Relaxed structures: amorphous SiO2/HfO2 with an oxide layer of 75% Pa and 25% Zr

Each slab has the added oxide between SiO2 below and HfO2 above. Learned potentials melted, quenched and relaxed it. DFT then relaxed only its middle, for up to 12 steps.

A slab (Hf24O115Pa6Si24Zr2), relaxed in r2SCAN:
171
Lattice="10.5 0 0 0 10.5 0 0 0 29" pbc="T T F"
O 1.002 2.716 5.005
O 2.278 7.878 5.027
O 2.104 0.169 5.068
O 9.487 4.816 5.122
O 1.642 5.239 5.133
O 3.65 2.209 5.27
O 10.461 9.365 5.329
Si 0.465 4.179 5.547
Si 2.14 1.703 5.62
Si 1.547 9.244 5.609
O 4.192 6.049 5.712
Si 2.596 6.413 5.732
O 9.032 7.354 5.713
O 7.857 9.764 5.676
O 6.905 5.936 5.77
O 5.622 3.816 5.869
O 6.033 1.217 6.042
Si 8.516 5.862 5.983
Si 9.152 8.893 6.141
Si 4.952 2.414 6.218
Si 5.515 5.344 6.385
Si 6.982 0.121 6.744
O 0.287 3.91 7.137
O 1.738 9.137 7.212
O 2.01 1.713 7.256
O 2.138 6.531 7.287
O 8.753 5.523 7.547
O 6.092 9.52 7.574
O 8.085 0.843 7.727
O 4.447 2.524 7.768
O 9.304 9.105 7.776
O 5.449 5.414 8.021
O 3.814 0.083 8.136
Si 2.284 7.912 8.109
Si 9.769 4.477 8.237
Si 3.244 1.565 8.298
O 3.886 8.082 8.358
Si 4.805 9.402 8.545
Si 9.011 10.392 8.68
O 8.96 3.176 8.772
O 10.375 0.548 9.237
O 0.02 5.172 9.47
O 1.491 7.688 9.484
O 6.601 3.743 9.621
Si 5.61 4.974 9.553
O 2.788 2.127 9.796
O 8.187 9.914 9.997
Si 8.047 3.279 10.111
O 5.21 9.51 10.131
O 4.229 4.437 10.184
O 6.206 6.193 10.444
O 2.174 9.807 10.735
O 7.675 1.859 10.777
Si 3.084 3.526 10.813
Si 0.058 4.444 10.941
Pa 0.916 0.912 11.031
O 0.163 2.743 11.018
O 1.802 4.432 10.957
Si 1.663 8.258 10.973
O 8.809 4.299 11.08
Si 7.971 0.378 11.272
Si 5.41 9.446 11.739
O 0.256 8.423 11.774
Si 6.661 6.63 11.93
O 2.681 7.476 11.926
O 8.121 7.306 12.067
O 6.743 10.286 12.137
O 9.335 0.48 12.16
O 3.439 2.765 12.235
O 5.597 7.874 12.295
O 0.061 5.314 12.383
O 4.179 9.816 12.711
O 6.506 5.476 13.057
O 1.309 1.175 13.193
Pa 9.678 7.646 13.466
Zr 3.608 8.015 13.597
Si 0.211 4.474 13.78
O 9.882 3.128 13.894
Hf 9.753 1.048 14.145
O 4.214 6.201 14.155
Pa 2.861 2.267 14.274
O 1.771 4.166 14.253
O 9.809 9.469 14.354
O 10.396 5.739 14.753
O 1.845 7.636 14.766
Pa 5.748 5.248 15.04
O 8.186 7.27 14.955
O 8.086 1.413 15.15
O 3.29 0.592 15.359
O 4.619 3.226 15.426
O 4.438 8.683 15.481
O 0.502 1.262 15.73
O 7.412 4.385 15.973
Pa 1.644 6.136 16.18
Hf 7.961 2.569 16.672
O 2.251 2.918 16.654
O 3.689 5.42 16.672
O 6.179 6.57 16.776
Zr 8.226 7.005 16.916
Si 0.791 2.261 16.952
Pa 3.779 9.751 17.003
O 10.076 6.212 17.139
O 10.024 3.309 17.158
Hf 4.241 3.087 17.515
O 2.773 7.717 17.536
O 6.183 2.226 17.682
O 8.501 1.111 17.991
O 3.746 1.157 18.023
O 0.432 8.689 18.046
O 1.457 5.007 18.06
Hf 4.565 6.685 18.133
O 8.161 8.679 18.052
O 5.303 8.638 18.173
O 0.85 1.274 18.274
O 5.129 4.707 18.508
Hf 9.709 10.14 18.65
Hf 9.921 4.771 18.74
O 8.2 5.908 18.781
O 8.242 3.424 19.249
O 2.966 9.747 19.319
O 3.115 3.049 19.444
Hf 1.679 8.153 19.486
Hf 7.128 1.512 19.59
Hf 6.804 8.748 19.614
Hf 2.297 1.099 19.652
Hf 6.76 4.8 19.686
O 3.192 6.59 19.731
Hf 2.259 4.796 19.855
O 5.943 6.792 19.997
O 0.486 3.612 20.096
O 0.497 6.482 20.096
O 8.296 10.208 20.076
O 5.793 10.41 20.071
O 5.877 3.029 20.239
O 0.603 10.162 20.182
O 6.977 1.447 21.758
O 1.73 1.452 21.77
O 1.733 4.949 21.777
O 6.98 4.954 21.761
O 1.73 8.444 21.77
O 6.978 8.446 21.765
O 4.45 1.44 21.959
O 9.705 1.45 21.96
O 4.455 4.943 21.967
O 9.706 4.947 21.964
O 4.453 8.441 21.965
O 9.704 8.448 21.958
Hf 5.566 3.192 22.242
Hf 0.321 10.197 22.25
Hf 5.567 10.193 22.247
Hf 0.323 3.198 22.259
Hf 0.324 6.697 22.255
Hf 5.572 6.693 22.253
Hf 8.233 1.447 23.344
Hf 8.233 4.947 23.347
Hf 8.236 8.447 23.347
Hf 2.986 1.439 23.355
Hf 2.989 4.94 23.36
Hf 2.986 8.439 23.356
O 1.694 3.192 23.734
O 6.941 3.199 23.71
O 1.694 6.699 23.732
O 6.943 6.698 23.726
O 1.694 10.196 23.721
O 6.942 10.203 23.716
O 4.137 3.187 23.777
O 9.381 3.196 23.78
O 4.137 6.689 23.783
O 9.383 6.699 23.773
O 4.137 10.189 23.78
O 9.383 10.197 23.773

A slab (Hf24O115Pa6Si24Zr2), relaxed in r2SCAN:
171
Lattice="10.5 0 0 0 10.5 0 0 0 30" pbc="T T F"
O 3.56 4.599 5.454
O 1.228 3.155 5.657
O 6.222 5.467 5.708
O 5.62 2.829 5.781
O 1.014 5.761 5.807
O 0.452 0.403 6.052
Si 5.069 4.354 6.101
Si 2.032 4.522 6.106
O 8.871 6.285 6.122
O 6.392 0.08 6.165
O 6.923 8.059 6.23
O 0.21 8.219 6.312
Si 7.275 6.494 6.463
Si 0.953 1.858 6.618
Si 10.4 6.647 6.609
Si 6.131 1.59 6.733
Si 7.186 9.444 7.044
Si 10.399 9.663 6.985
O 2.431 1.623 7.228
O 8.786 9.761 7.155
O 7.603 1.926 7.292
O 10.278 2.245 7.672
O 4.848 4.446 7.708
O 2.263 4.556 7.718
O 5.017 1.381 7.886
O 8.531 4.134 8.048
O 7.056 6.276 8.055
Si 8.781 2.547 8.18
O 0.083 6.417 8.219
Si 3.51 1.493 8.42
O 0.661 9.747 8.43
O 6.623 9.384 8.579
Si 3.548 4.322 8.677
Si 7.683 5.137 8.986
O 3.064 0.186 9.229
O 3.448 2.837 9.324
O 8.656 2.163 9.722
Si 1.574 10.246 9.71
O 3.567 5.412 9.847
Si 10.284 6.092 9.768
O 6.608 4.469 9.977
O 8.725 5.819 9.997
Si 6.554 9.619 10.16
O 0.619 4.878 10.45
O 6.581 0.712 10.462
O 0.923 1 10.519
O 0.111 7.387 10.599
O 5.263 8.954 10.852
O 7.876 9.026 10.91
O 1.786 9.172 10.903
Si 7.792 1.653 10.969
Si 3.836 5.36 11.433
Si 6.521 4.259 11.604
O 4.913 4.248 11.842
Si 0.761 8.243 11.761
O 8.863 0.801 11.865
O 7.164 2.802 11.882
O 4.149 6.87 11.888
Si 1.391 1.455 12.028
Si 0.933 4.538 12.011
O 0.851 2.958 12.164
Si 8.591 9.686 12.199
O 2.507 4.977 12.29
Si 4.974 8.213 12.267
O 2.944 1.19 12.366
O 9.996 8.978 12.465
O 7.152 5.342 12.584
O 1.613 7.488 12.871
O 6.285 7.899 13.137
O 0.111 5.263 13.178
O 0.775 0.679 13.348
O 4.144 9.082 13.359
O 7.761 9.966 13.553
O 9.025 3.21 13.957
Hf 2.864 0.101 14.073
Zr 6.741 6.23 14.338
O 4.65 5.952 14.358
Pa 2.663 6.432 14.424
Pa 9.306 1.304 14.513
O 4.805 0.799 14.551
O 8.808 6.558 14.863
Pa 6.008 9.761 15.029
O 1.789 4.555 15.114
O 2.153 8.677 15.065
Pa 9.862 4.738 15.221
O 9.739 9.94 15.263
O 7.359 1.4 15.414
O 7.11 4.507 15.462
O 2.372 1.15 15.655
O 6.941 8.01 15.692
O 0.038 2.738 15.921
Zr 6.068 2.971 16.346
Hf 2.121 2.929 16.418
O 0.401 6.566 16.397
Pa 9.371 8.24 16.393
O 4.419 9.395 16.422
O 3.446 6.74 16.51
O 4.1 3.504 16.55
Hf 2.67 8.607 16.938
O 0.674 9.33 17.364
O 8.228 9.555 17.535
O 9.271 4.827 17.566
O 6.399 1.753 17.844
O 1.986 4.556 17.847
O 6.062 4.458 17.921
O 1.861 1.907 18.308
Pa 4.078 5.41 18.259
O 2.095 7.118 18.525
O 9.225 7.122 18.496
O 9.378 1.295 18.595
Hf 0.457 5.658 18.553
O 5.868 6.877 18.571
Hf 0.635 0.32 18.724
Hf 7.61 5.499 18.698
Hf 7.398 0.409 18.837
O 2.748 9.816 18.83
O 5.469 9.987 19.086
Si 4.033 10.38 19.723
O 3.723 4.094 19.781
O 0.46 3.983 19.88
O 8.07 4.142 19.949
Hf 2.195 2.863 20.092
O 0.408 9.263 20.088
Hf 9.283 2.65 20.192
Hf 2.231 8.087 20.249
Hf 5.811 8.065 20.179
O 7.6 9.202 20.161
Hf 9.232 8.095 20.262
O 3.723 1.285 20.42
O 3.974 6.74 20.399
O 0.512 6.675 20.529
O 0.614 1.413 20.597
O 7.732 1.351 20.594
O 7.536 6.687 20.555
O 3.995 9.182 20.831
O 2.29 7.769 22.25
O 5.783 7.772 22.25
O 2.274 2.52 22.257
O 5.776 2.523 22.254
O 9.268 2.526 22.258
O 9.275 7.774 22.256
O 2.282 5.242 22.449
O 2.279 10.494 22.446
O 5.782 10.497 22.445
O 9.28 10.496 22.448
O 5.782 5.244 22.452
O 9.282 5.248 22.459
Hf 0.529 1.11 22.739
Hf 4.03 1.111 22.734
Hf 7.53 1.115 22.737
Hf 0.534 6.357 22.739
Hf 4.034 6.36 22.736
Hf 7.53 6.363 22.742
Hf 2.28 3.774 23.842
Hf 5.779 3.774 23.842
Hf 9.277 3.775 23.846
Hf 2.284 9.022 23.835
Hf 5.783 9.025 23.834
Hf 9.281 9.027 23.84
O 0.524 2.478 24.212
O 4.029 2.48 24.209
O 7.523 2.482 24.215
O 0.539 7.728 24.206
O 4.037 7.731 24.207
O 7.527 7.733 24.214
O 0.534 4.92 24.272
O 4.028 4.923 24.267
O 7.529 4.925 24.271
O 0.532 10.169 24.265
O 4.031 10.173 24.259
O 7.533 10.175 24.262

A slab (Hf24O115Pa6Si24Zr2), relaxed in r2SCAN:
171
Lattice="10.5 0 0 0 10.5 0 0 0 30" pbc="T T F"
O 8.038 7.598 5.488
O 9.515 9.741 5.511
O 1.297 8.131 5.574
O 1.598 0.231 5.738
O 1.614 5.299 5.691
O 8.597 4.931 5.873
O 2.584 2.646 5.987
O 6.602 9.758 5.967
Si 8.099 9.102 6.118
Si 0.568 9.525 6.071
O 4.185 0.449 6.449
Si 1.216 6.733 6.414
O 0.085 3.268 6.486
Si 1.607 3.85 6.495
Si 8.619 6.443 6.452
Si 2.69 1.112 6.57
Si 9.147 3.828 6.949
O 10.165 6.702 6.854
O 7.977 2.748 7.115
Si 5.559 10.349 7.107
O 2.138 6.81 7.749
O 8.351 9.051 7.73
O 0.426 9.484 7.697
O 7.773 6.522 7.825
O 6.371 1.012 7.854
O 2.039 4.202 8.014
O 2.243 1.185 8.14
O 9.152 0.88 8.315
Si 7.746 1.691 8.31
O 5.19 9.317 8.338
O 9.245 4.48 8.457
Si 9.56 9.828 8.485
Si 2.451 5.575 8.762
Si 8.066 5.465 9.005
O 4.051 5.562 9.007
O 4.309 2.928 9.145
O 6.657 4.666 9.084
Si 3.16 1.748 9.464
Si 5.095 4.362 9.55
O 7.431 2.145 9.824
O 3.886 0.394 9.946
Si 4.887 9.658 9.863
O 9.756 9.577 10.068
O 1.723 5.788 10.237
O 8.42 6.159 10.356
O 4.389 8.246 10.445
O 6.27 10.23 10.563
O 2.293 2.175 10.765
Si 6.937 1.149 10.974
O 5.353 4.262 11.16
Si 9.124 9.667 11.553
Si 1.325 6.458 11.679
O 10.331 7.1 11.664
O 8.088 8.425 11.692
O 8.259 0.577 11.768
Si 8.699 6.887 11.752
O 5.916 1.866 12.011
Si 4.018 8.04 12.019
O 2.41 7.644 12.07
Si 6.207 3.511 12.329
Si 1.984 1.841 12.361
O 7.857 3.352 12.359
O 0.465 2.455 12.573
O 4.364 9.528 12.593
O 1.89 0.247 12.717
O 5.033 7.037 12.749
O 10.055 9.664 12.839
O 7.956 6.105 12.905
O 1.252 5.484 12.986
O 3.083 2.403 13.419
Pa 6.215 9.963 13.602
O 5.83 4.259 13.688
Pa 9.238 2.495 13.752
Hf 6.276 6.182 14.107
Pa 1.177 9.434 14.229
O 7.213 8.215 14.361
O 7.974 0.467 14.457
Si 0.55 5.709 14.459
O 5.66 1.273 14.647
O 10.322 7.186 14.589
O 9.954 4.509 14.739
O 2.672 8.13 14.966
O 10.38 1.479 15.08
O 4.936 9.367 15.077
Pa 3.789 1.904 15.444
O 2.19 0.296 15.528
O 4.878 6.704 15.542
O 8.066 2.919 15.706
O 1.627 5.639 15.652
O 7.712 6.043 15.699
Si 4.108 8.12 15.734
Pa 8.671 7.991 16.024
O 10.26 9.463 15.99
O 2.029 2.873 16.125
O 4.405 3.784 16.093
Hf 7.353 1.048 16.34
Zr 8.803 4.557 16.696
O 7.202 9.497 16.783
Zr 2.876 4.739 16.853
Pa 0.706 1.268 17.099
O 5.61 1.399 17.255
O 4.104 8.565 17.275
O 9.434 6.694 17.628
O 8.83 1.053 17.743
O 10.269 3.572 17.741
O 2.573 1.123 17.977
O 7.492 4.547 18.227
O 3.615 6.056 18.286
O 6.972 7.337 18.364
Hf 5.707 9.076 18.36
O 2.23 3.835 18.578
Hf 5.601 5.809 19.011
O 0.444 0.371 19.088
O 5.173 3.749 19.064
Hf 5.498 1.565 19.273
O 4.393 10.328 19.329
O 6.929 10.477 19.349
Hf 8.619 7.019 19.528
Hf 8.925 0.413 19.712
Hf 0.484 3.848 19.664
O 4.967 7.779 19.738
O 9.089 8.882 19.832
Hf 2.518 0.453 19.919
O 9.45 2.494 20.076
Hf 7.954 3.861 20.103
O 9.56 5.238 20.051
Hf 3.089 7.179 20.11
Hf 3.453 3.88 20.214
O 2.096 8.979 20.434
O 3.984 1.961 20.471
O 1.761 5.49 20.511
O 7.047 5.717 20.522
O 6.907 2.215 20.576
O 1.583 2.346 20.584
O 4.395 5.611 20.692
O 2.928 0.369 22.2
O 8.178 0.368 22.204
O 2.925 3.869 22.202
O 8.178 3.868 22.206
O 2.928 7.368 22.199
O 8.18 7.367 22.205
O 0.399 0.368 22.393
O 5.65 0.368 22.397
O 0.398 3.869 22.397
O 5.648 3.866 22.396
O 0.399 7.369 22.396
O 5.652 7.367 22.396
Hf 1.514 2.12 22.684
Hf 6.765 2.119 22.689
Hf 1.513 5.62 22.683
Hf 6.765 5.616 22.687
Hf 1.515 9.118 22.681
Hf 6.766 9.118 22.686
Hf 4.178 0.366 23.786
Hf 9.431 0.367 23.788
Hf 4.177 3.866 23.787
Hf 9.428 3.868 23.79
Hf 4.178 7.367 23.784
Hf 9.429 7.368 23.789
O 0.076 2.116 24.21
O 2.883 2.12 24.159
O 5.325 2.117 24.213
O 8.134 2.12 24.164
O 0.075 5.619 24.211
O 2.882 5.623 24.157
O 5.323 5.616 24.209
O 8.133 5.619 24.163
O 0.076 9.118 24.209
O 2.883 9.121 24.156
O 5.325 9.116 24.209
O 8.134 9.121 24.162

A slab (Hf24O115Pa6Si24Zr2), relaxed in r2SCAN:
171
Lattice="10.5 0 0 0 10.5 0 0 0 30" pbc="T T F"
O 3.55 8.438 5.34
O 6.117 7.909 5.402
O 0.806 8.001 5.534
O 8.722 7.001 5.573
O 2.307 5.9 5.781
O 5.354 0.035 5.999
O 6.654 5.325 6.042
Si 2.321 7.546 5.962
Si 4.986 8.916 6.027
Si 7.18 6.887 6.132
O 6.625 2.439 6.404
Si 10.06 7.42 6.439
Si 6.469 0.862 6.924
O 7.717 10.283 6.868
O 0.992 3.598 6.975
Si 6.401 3.985 6.985
Si 1.484 5.181 7.03
O 0.138 6.085 7.199
O 9.618 8.591 7.49
O 4.889 4.062 7.554
O 7.299 7.582 7.618
O 2.421 7.739 7.577
O 4.834 8.659 7.633
Si 8.091 9.01 7.855
O 7.447 4.266 8.184
Si 1.266 2.675 8.31
O 2.571 5.163 8.256
O 0.709 1.144 8.422
Si 3.432 8.661 8.427
O 2.777 10.134 8.42
O 6.251 1.048 8.549
O 2.889 2.609 8.501
Si 3.678 4.028 8.621
Si 1.559 0.127 9.369
O 0.177 3.242 9.457
O 8.04 9.166 9.452
Si 7.555 5.018 9.667
O 8.31 6.458 9.713
O 4.127 8.442 9.925
O 0.535 9.47 9.875
Si 6.778 1.168 10.059
O 8.395 1.514 10.054
O 3.936 4.158 10.185
O 6.109 5.386 10.311
Si 9.431 2.772 10.443
Si 8.114 7.87 10.472
O 8.456 4.057 10.59
O 2.255 0.71 10.717
O 6.037 2.407 10.781
O 6.049 10.367 10.753
Si 5.341 8.918 10.954
Si 4.782 5.07 11.202
O 6.636 7.928 11.201
O 9.435 8.047 11.406
Si 0.149 9.143 11.428
O 3.801 6.245 11.723
O 10.09 2.45 11.886
O 1.596 8.79 12.126
O 9.996 10.381 12.228
Si 5.643 2.585 12.354
O 4.508 9.006 12.364
Zr 2.95 0.321 12.53
O 5.243 4.18 12.496
O 4.401 1.617 12.723
Si 10.375 1.278 12.968
Zr 2.926 7.45 13.067
O 6.965 2.255 13.196
O 1.435 1.201 13.417
O 1.289 6.884 14.192
O 9.525 1.452 14.326
O 4.467 6.917 14.255
O 3.193 9.443 14.308
O 6.856 10.253 14.539
O 7.104 6.997 14.624
Pa 5.753 8.613 14.719
Hf 7.633 1.712 14.939
O 5.382 3.325 15.149
Pa 6.02 5.282 15.435
Si 0.428 6.802 15.536
O 7.979 3.582 15.625
O 3.25 1.192 15.756
O 9.601 5.917 15.76
Si 3.166 10.082 15.811
O 3.142 4.219 16.116
O 10.363 8.142 16.332
O 0.581 3.778 16.447
O 5.404 7.083 16.537
O 4.513 9.467 16.484
O 1.78 9.774 16.566
O 6.387 1.464 16.717
O 1.535 6.336 16.732
O 9.062 0.956 16.859
Si 1.862 4.705 16.918
Pa 4.436 2.608 16.954
O 7.494 5.652 17.04
Pa 0.544 1.347 17.1
Hf 9.102 4.254 17.109
O 7.247 9.01 17.078
Hf 8.553 7.388 17.291
O 5.429 4.409 17.451
Hf 7.219 0.25 18.024
O 2.158 1.975 18.112
Hf 1.171 8.342 18.055
Hf 5.271 8.165 18.254
O 2.125 4.559 18.509
O 9.462 5.829 18.452
O 10.174 2.83 18.589
O 7.77 3.625 18.671
O 3.169 8.624 18.727
O 9.717 8.273 18.797
O 0.782 10.261 18.791
O 7.06 7.241 18.931
Hf 6.477 5.296 19.047
O 4.56 6.373 19.007
O 5.538 10.166 18.995
O 4.793 2.3 19.093
O 8.562 0.449 19.492
O 1.2 7.029 19.723
Pa 1.599 3.26 20.071
Hf 8.847 3.153 20.317
Hf 9.68 6.542 20.305
Hf 3.235 6.883 20.4
Hf 3.83 9.947 20.354
O 0.019 4.534 20.611
O 5.503 4.527 20.619
O 4.839 8.334 20.636
Pa 10.052 10.073 20.559
O 8.072 5.122 20.811
O 0.013 1.726 20.854
Hf 5.248 2.721 20.948
O 3.043 1.548 20.974
O 7.221 2 20.997
O 2.667 4.972 21.048
O 8.837 8.436 21.052
O 2.343 8.785 21.101
O 3.912 10.281 22.647
O 3.909 3.291 22.653
O 9.158 3.289 22.652
O 3.91 6.78 22.652
O 9.158 6.785 22.651
O 9.165 10.283 22.651
O 1.379 3.284 22.842
O 6.63 3.285 22.846
O 1.38 6.783 22.843
O 6.631 6.783 22.848
O 1.385 10.284 22.85
O 6.635 10.282 22.84
Hf 2.496 1.535 23.132
Hf 7.748 1.536 23.128
Hf 2.499 5.035 23.134
Hf 7.748 5.035 23.134
Hf 2.499 8.533 23.13
Hf 7.751 8.533 23.133
Hf 5.161 3.284 24.238
Hf 10.41 3.284 24.236
Hf 5.162 6.782 24.239
Hf 10.412 6.783 24.237
Hf 5.164 10.281 24.231
Hf 10.411 10.283 24.239
O 3.865 1.536 24.603
O 9.112 1.538 24.604
O 3.866 5.041 24.612
O 9.117 5.041 24.609
O 3.868 8.534 24.602
O 9.118 8.536 24.609
O 1.055 1.535 24.661
O 6.306 1.531 24.653
O 1.059 5.031 24.66
O 6.31 5.03 24.663
O 1.061 8.531 24.659
O 6.311 8.535 24.66

A slab (Hf24O115Pa6Si24Zr2), relaxed in r2SCAN:
171
Lattice="10.5 0 0 0 10.5 0 0 0 30" pbc="T T F"
O 10.174 3.996 5.414
O 0.719 6.55 5.482
O 10.313 9.225 5.575
O 7.575 3.194 5.716
O 9.475 1.37 5.806
O 2.319 4.42 5.793
O 6.128 1.006 5.892
Si 0.816 5 6.047
Si 9.132 2.937 6.123
O 4.923 3.544 6.067
Si 0.765 8.012 6.186
O 2.261 8.677 6.246
O 4.152 6.164 6.335
Si 6.217 2.586 6.393
Si 10.264 0.127 6.459
O 5.412 8.695 6.469
O 3.888 0.28 6.646
Si 3.755 4.588 6.566
O 1.303 0.606 6.675
Si 5.433 10.312 6.787
Si 2.505 10.096 7.048
Si 4.936 7.294 7.212
O 0.504 5.069 7.645
O 9.269 3.171 7.727
O 6.242 6.45 7.659
O 0.287 7.834 7.73
O 9.679 10.195 7.922
O 6.409 2.52 8.019
O 3.454 4.271 8.129
O 8.171 8.088 8.08
O 6.099 10.469 8.269
Si 9.75 4.507 8.512
O 4.032 7.667 8.516
Si 9.619 8.668 8.48
O 8.523 5.543 8.638
O 2.544 9.824 8.64
Si 7.463 6.754 8.651
Si 6.594 1.3 9.08
Si 3.412 8.792 9.532
Si 3.365 4.243 9.748
O 10.341 3.94 9.93
O 7.88 1.095 10.019
O 9.764 8.478 10.04
O 5.296 1.459 10.134
O 2.384 2.987 10.095
O 6.879 7.179 10.083
O 4.872 4.205 10.418
O 2.558 5.521 10.36
O 2.325 8.1 10.475
O 4.475 9.521 10.515
Si 0.897 3 10.765
O 0.403 1.454 10.965
Si 4.882 0.389 11.312
Si 2.079 6.746 11.292
Si 7.552 1.318 11.632
Si 5.954 4.065 11.639
Si 9.929 8.054 11.573
O 7.043 2.859 11.683
O 0.505 6.838 11.706
Si 7.046 6.957 11.666
O 6.923 5.352 11.82
O 6.352 0.297 12.107
O 1.085 3.686 12.231
O 8.501 7.511 12.151
O 10.418 9.436 12.247
Si 10.438 0.567 12.274
O 3.759 0.772 12.411
O 8.872 1.01 12.495
O 5.824 7.665 12.471
O 2.998 6.79 12.63
O 5.114 3.947 13.019
O 0.998 0.879 13.447
Si 0.874 3.694 13.818
Pa 4.435 7.299 14.016
Zr 2.837 0.929 14.24
O 9.856 3.268 14.17
O 1.074 5.202 14.461
O 3.524 9.232 14.596
O 2.09 2.951 14.678
O 6.253 6.237 14.687
O 4.701 1.749 14.921
O 7.249 2.188 14.927
O 3.828 5.391 14.853
Pa 5.67 3.817 15.033
O 6.888 9.082 15.398
Zr 6.252 0.534 15.69
Hf 8.962 3.01 15.856
O 1.978 0.225 16.217
O 9.676 1.094 16.248
O 7.454 4.411 16.16
Pa 2.191 5.029 16.172
O 2.231 7.122 16.255
Pa 7.083 7.251 16.374
Hf 3.077 9.033 16.632
O 0.051 4.019 16.745
O 9.133 7.405 16.698
O 4.958 7.584 16.659
O 4.458 3.924 16.805
O 4.654 10.359 16.763
O 6.626 1.281 17.501
Pa 0.346 0.6 17.785
O 1.42 9.023 18.072
O 1.481 2.428 18.32
O 1.269 5.591 18.389
O 6.436 5.886 18.39
Pa 10.394 7.425 18.443
O 9.273 2.277 18.523
O 6.56 8.92 18.467
O 9.375 9.354 18.575
Hf 5.226 0.34 18.671
Hf 5.053 4.08 18.726
O 9.184 5.568 18.669
O 3.862 5.765 18.65
O 3.87 9.073 18.671
O 4.254 2.153 18.793
Hf 10.491 3.922 18.856
Hf 5.177 7.43 19.028
O 6.73 3.741 19.809
O 1.417 0.436 19.851
Hf 2.634 2.165 20.048
O 6.678 0.489 20.098
Hf 8.001 2.073 20.103
Hf 7.763 5.644 20.077
Hf 2.486 5.689 20.137
Hf 2.466 9.215 20.125
Hf 7.906 9.227 20.058
O 1.325 7.46 20.177
O 1.409 3.92 20.355
O 9.119 7.445 20.409
O 3.866 0.348 20.548
O 3.931 4.004 20.504
O 6.601 7.361 20.463
O 9.124 0.423 20.622
O 9.155 3.895 20.583
O 3.841 7.42 20.61
O 2.738 2.177 22.207
O 7.989 2.179 22.212
O 2.729 5.662 22.21
O 7.979 5.663 22.212
O 2.736 9.166 22.209
O 7.988 9.166 22.21
O 0.012 2.168 22.402
O 5.263 2.172 22.404
O 0.006 5.665 22.406
O 5.255 5.671 22.411
O 0.012 9.163 22.398
O 5.258 9.167 22.405
Hf 4.148 0.421 22.693
Hf 9.399 0.415 22.692
Hf 4.142 3.919 22.697
Hf 9.389 3.915 22.697
Hf 4.142 7.418 22.697
Hf 9.394 7.414 22.694
Hf 1.479 2.168 23.789
Hf 6.731 2.171 23.794
Hf 1.474 5.663 23.793
Hf 6.726 5.668 23.797
Hf 1.478 9.163 23.789
Hf 6.729 9.168 23.791
O 0.331 0.413 24.217
O 2.77 0.42 24.158
O 5.582 0.419 24.22
O 8.022 0.42 24.158
O 0.324 3.915 24.223
O 2.766 3.917 24.168
O 5.575 3.919 24.226
O 8.016 3.919 24.173
O 0.327 7.416 24.222
O 2.767 7.416 24.164
O 5.577 7.423 24.227
O 8.018 7.416 24.163
